Relaxed structures from a DFT study of a neutral O atom on N's site in clean GaN(000-1)-2×2 with Ga adatoms

They can include metastable forms and reference structures, such as a clean host or a free molecule. Learned potentials proposed many of the starting structures, and made any amorphous part.

A slab (Ga63H18N62O, net moment 1 μB), relaxed in r2SCAN+rVV10 with the first 45 atoms held:
144
Lattice="11.0051 0 0 -5.5026 9.5307 0 0 0 27.5" pbc="T T F"
H 3.243 0.852 6
H 8.646 2.382 6
H -0.883 3.12 6
H -2.26 4.028 6
H 3.143 5.559 6
H 4.619 6.297 6
H 3.243 7.205 6
H -2.359 8.736 6
H -0.883 9.474 6
N 3.668 0 6.337
N -1.834 3.177 6.337
N 3.668 6.354 6.337
H 9.171 0 6.707
H 0.917 1.588 6.707
H 6.42 1.588 6.707
H 3.668 3.177 6.707
H 0.917 4.765 6.707
H 6.42 4.765 6.707
H -1.834 6.354 6.707
H -4.585 7.942 6.707
H 0.917 7.942 6.707
Ga 3.668 0 8.277
Ga 9.171 0 8.277
Ga 0.917 1.588 8.277
Ga 6.42 1.588 8.277
Ga -1.834 3.177 8.277
Ga 3.668 3.177 8.277
Ga 0.917 4.765 8.277
Ga 6.42 4.765 8.277
Ga -1.834 6.354 8.277
Ga 3.668 6.354 8.277
Ga -4.585 7.942 8.277
Ga 0.917 7.942 8.277
N 1.834 0 8.915
N 7.337 0 8.915
N -0.917 1.588 8.915
N 4.586 1.588 8.915
N 1.834 3.177 8.915
N 7.337 3.177 8.915
N -0.917 4.765 8.915
N 4.585 4.765 8.915
N -3.668 6.354 8.915
N 1.834 6.354 8.915
N -0.917 7.942 8.915
N 4.585 7.942 8.915
Ga 1.829 3.177 10.849
Ga -3.666 6.358 10.849
Ga 1.836 9.526 10.848
Ga 1.831 0 10.86
Ga 4.583 1.587 10.864
Ga 10.082 1.59 10.862
Ga 7.342 3.182 10.86
Ga -0.917 4.763 10.87
Ga 4.586 4.772 10.861
Ga 1.84 6.348 10.863
Ga -0.915 7.94 10.86
Ga 4.584 7.939 10.87
N 3.671 0.005 11.521
N 9.168 0.002 11.506
N 0.915 1.588 11.491
N 6.413 1.589 11.515
N 3.672 3.172 11.519
N 9.167 3.174 11.511
N 0.921 4.764 11.509
N 6.42 4.766 11.491
N 3.668 6.348 11.514
N -1.833 6.359 11.505
N -4.582 7.945 11.506
N 0.918 7.939 11.491
Ga 0.908 1.591 13.432
Ga 6.497 1.588 13.441
Ga 3.628 3.247 13.447
Ga 6.422 4.774 13.432
Ga 0.924 7.931 13.432
Ga -1.873 9.463 13.446
Ga 9.173 0.002 13.457
Ga -1.832 3.175 13.463
Ga 0.921 4.768 13.463
Ga -1.837 6.353 13.457
Ga 3.664 6.352 13.469
Ga 6.42 7.939 13.457
N 1.831 0.02 14.096
N -0.908 1.587 14.095
O 4.586 1.588 14.059
N 1.831 3.155 14.103
N 7.32 3.189 14.096
N -0.917 4.766 14.061
N 4.606 4.756 14.104
N 7.333 6.346 14.094
N 1.829 6.362 14.104
N 4.586 7.942 14.061
N -0.898 7.951 14.096
N 1.817 9.518 14.094
Ga -0.904 4.765 16.006
Ga 4.579 7.931 16.006
Ga 1.805 0.025 16.067
Ga -0.89 1.585 16.064
Ga 4.579 1.6 16.096
Ga 1.811 3.156 16.085
Ga 7.328 3.214 16.066
Ga 4.615 4.775 16.086
Ga 7.326 6.329 16.063
Ga 1.824 6.37 16.084
Ga -0.88 7.935 16.067
Ga 1.821 9.495 16.066
N 6.422 1.59 16.581
N -1.833 3.176 16.604
N 3.666 3.181 16.597
N 0.916 4.764 16.623
N -1.832 6.355 16.605
N 3.669 6.354 16.623
N 6.42 7.94 16.605
N -1.838 9.529 16.581
N 3.666 9.529 16.605
N 0.912 1.582 16.833
N 6.428 4.767 16.833
N 0.915 7.947 16.834
Ga 3.72 0.1 18.534
Ga 6.307 1.593 18.533
Ga -1.761 3.284 18.537
Ga -1.765 6.243 18.538
Ga 6.29 7.932 18.538
Ga 3.729 9.415 18.537
Ga 3.694 3.132 18.589
Ga 0.853 4.766 18.592
Ga 3.699 6.409 18.592
Ga 0.934 1.616 18.968
Ga 6.387 4.764 18.968
Ga 0.934 7.912 18.969
N 4.578 1.601 19.146
N -0.902 4.764 19.201
N 4.578 7.928 19.201
N 7.393 0.106 19.288
N 9.971 1.582 19.291
N 7.403 3.073 19.287
N 1.892 3.275 19.303
N 4.471 4.764 19.303
N 1.891 6.254 19.309
N -3.604 6.452 19.292
N -1.038 7.947 19.288
N -3.612 9.422 19.287
Ga 8.26 1.587 20.228
Ga -2.754 7.936 20.228
Ga 2.748 4.77 20.543
